Relaxed structures: SrNbF6

A uniaxial stress strained SrNbF6 along [110]. Positive strain is tensile. The atoms and the rest of the lattice relaxed, so that the only stress is the imposed one.

SrNbF6 (Fm-3m), relaxed in MS2 (GPAW):
{"group": "Fm-3m", "cell": {"a": 8.806}, "sites": [["F", "24e", 0, 0, 0.2754], ["Nb", "4b", 0, 0, 0.5], ["Sr", "4a", 0, 0, 0]]}

SrNbF6 (Fm-3m), relaxed in SCAN+rVV10 (VASP):
{"group": "Fm-3m", "cell": {"a": 8.751}, "sites": [["F", "24e", 0, 0, 0.2742], ["Nb", "4b", 0, 0, 0.5], ["Sr", "4a", 0, 0, 0]]}

SrNbF6 (Fm-3m), -1.2% uniaxial strain along [110], relaxed in r2SCAN (VASP):
{"group": "Immm", "cell": {"a": 6.139, "b": 6.279, "c": 8.788}, "sites": [["F", "4i", 0, 0, 0.2746], ["F", "8n", 0.2267, 0.2244, 0.5], ["Nb", "2c", 0, 0, 0.5], ["Sr", "2a", 0, 0, 0]]}

SrNbF6 (Fm-3m), -1.2% uniaxial strain along [110], relaxed in PBEsol (GPAW):
{"group": "Immm", "cell": {"a": 6.107, "b": 6.241, "c": 8.743}, "sites": [["F", "4i", 0, 0, 0.2747], ["F", "8n", 0.2268, 0.2241, 0.5], ["Nb", "2c", 0, 0, 0.5], ["Sr", "2a", 0, 0, 0]]}

SrNbF6 (Fm-3m), -1.2% uniaxial strain along [110], relaxed in LDA (Quantum ESPRESSO):
{"group": "Immm", "cell": {"a": 6.029, "b": 6.168, "c": 8.629}, "sites": [["F", "4i", 0, 0, 0.2728], ["F", "8n", 0.2285, 0.2256, 0.5], ["Nb", "2c", 0, 0, 0.5], ["Sr", "2a", 0, 0, 0]]}

SrNbF6 (Fm-3m), -2.4% uniaxial strain along [110], relaxed in r2SCAN (VASP):
{"group": "Immm", "cell": {"a": 6.064, "b": 6.344, "c": 8.788}, "sites": [["F", "4i", 0, 0, 0.2745], ["F", "8n", 0.2281, 0.2233, 0.5], ["Nb", "2c", 0, 0, 0.5], ["Sr", "2a", 0, 0, 0]]}

SrNbF6 (Fm-3m), -2.4% uniaxial strain along [110], relaxed in PBEsol (GPAW):
{"group": "Immm", "cell": {"a": 6.033, "b": 6.304, "c": 8.743}, "sites": [["F", "4i", 0, 0, 0.2747], ["F", "8n", 0.2285, 0.2229, 0.5], ["Nb", "2c", 0, 0, 0.5], ["Sr", "2a", 0, 0, 0]]}

SrNbF6 (Fm-3m), -2.4% uniaxial strain along [110], relaxed in LDA (Quantum ESPRESSO):
{"group": "Immm", "cell": {"a": 5.956, "b": 6.232, "c": 8.629}, "sites": [["F", "4i", 0, 0, 0.2728], ["F", "8n", 0.2302, 0.2243, 0.5], ["Nb", "2c", 0, 0, 0.5], ["Sr", "2a", 0, 0, 0]]}

SrNbF6 (Fm-3m), -3.6% uniaxial strain along [110], relaxed in r2SCAN (VASP):
{"group": "Immm", "cell": {"a": 5.99, "b": 6.407, "c": 8.789}, "sites": [["F", "4i", 0, 0, 0.2745], ["F", "8n", 0.2295, 0.2222, 0.5], ["Nb", "2c", 0, 0, 0.5], ["Sr", "2a", 0, 0, 0]]}

SrNbF6 (Fm-3m), -3.6% uniaxial strain along [110], relaxed in PBEsol (GPAW):
{"group": "Immm", "cell": {"a": 5.959, "b": 6.365, "c": 8.743}, "sites": [["F", "4i", 0, 0, 0.2747], ["F", "8n", 0.2301, 0.2217, 0.5], ["Nb", "2c", 0, 0, 0.5], ["Sr", "2a", 0, 0, 0]]}

SrNbF6 (Fm-3m), -3.6% uniaxial strain along [110], relaxed in LDA (Quantum ESPRESSO):
{"group": "Immm", "cell": {"a": 5.882, "b": 6.294, "c": 8.63}, "sites": [["F", "4i", 0, 0, 0.2728], ["F", "8n", 0.2318, 0.2231, 0.5], ["Nb", "2c", 0, 0, 0.5], ["Sr", "2a", 0, 0, 0]]}

SrNbF6 (Fm-3m), -3.6% uniaxial strain along [110], relaxed in MS2 (GPAW):
{"group": "Immm", "cell": {"a": 6.003, "b": 6.41, "c": 8.809}, "sites": [["F", "4i", 0, 0, 0.275], ["F", "8n", 0.2275, 0.2224, 0.5], ["Nb", "2c", 0, 0, 0.5], ["Sr", "2a", 0, 0, 0]]}

SrNbF6 (Fm-3m), -3.6% uniaxial strain along [110], relaxed in SCAN+rVV10 (VASP):
{"group": "Immm", "cell": {"a": 5.965, "b": 6.384, "c": 8.752}, "sites": [["F", "4i", 0, 0, 0.2741], ["F", "8n", 0.2301, 0.2224, 0.5], ["Nb", "2c", 0, 0, 0.5], ["Sr", "2a", 0, 0, 0]]}

SrNbF6 (Fm-3m), -3.6% uniaxial strain along [110], other dimensions held, relaxed in r2SCAN (VASP):
{"group": "Immm", "cell": {"a": 5.99, "b": 6.214, "c": 8.787}, "sites": [["F", "4i", 0, 0, 0.2745], ["F", "8n", 0.2299, 0.2255, 0.5], ["Nb", "2c", 0, 0, 0.5], ["Sr", "2a", 0, 0, 0]]}

SrNbF6 (Fm-3m), -3.6% uniaxial strain along [110], other dimensions held, relaxed in PBEsol (GPAW):
{"group": "Immm", "cell": {"a": 5.959, "b": 6.181, "c": 8.742}, "sites": [["F", "4i", 0, 0, 0.2749], ["F", "8n", 0.2302, 0.2252, 0.5], ["Nb", "2c", 0, 0, 0.5], ["Sr", "2a", 0, 0, 0]]}

SrNbF6 (Fm-3m), -3.6% uniaxial strain along [110], other dimensions held, relaxed in LDA (Quantum ESPRESSO):
{"group": "Immm", "cell": {"a": 5.882, "b": 6.102, "c": 8.63}, "sites": [["F", "4i", 0, 0, 0.2731], ["F", "8n", 0.2319, 0.2268, 0.5], ["Nb", "2c", 0, 0, 0.5], ["Sr", "2a", 0, 0, 0]]}
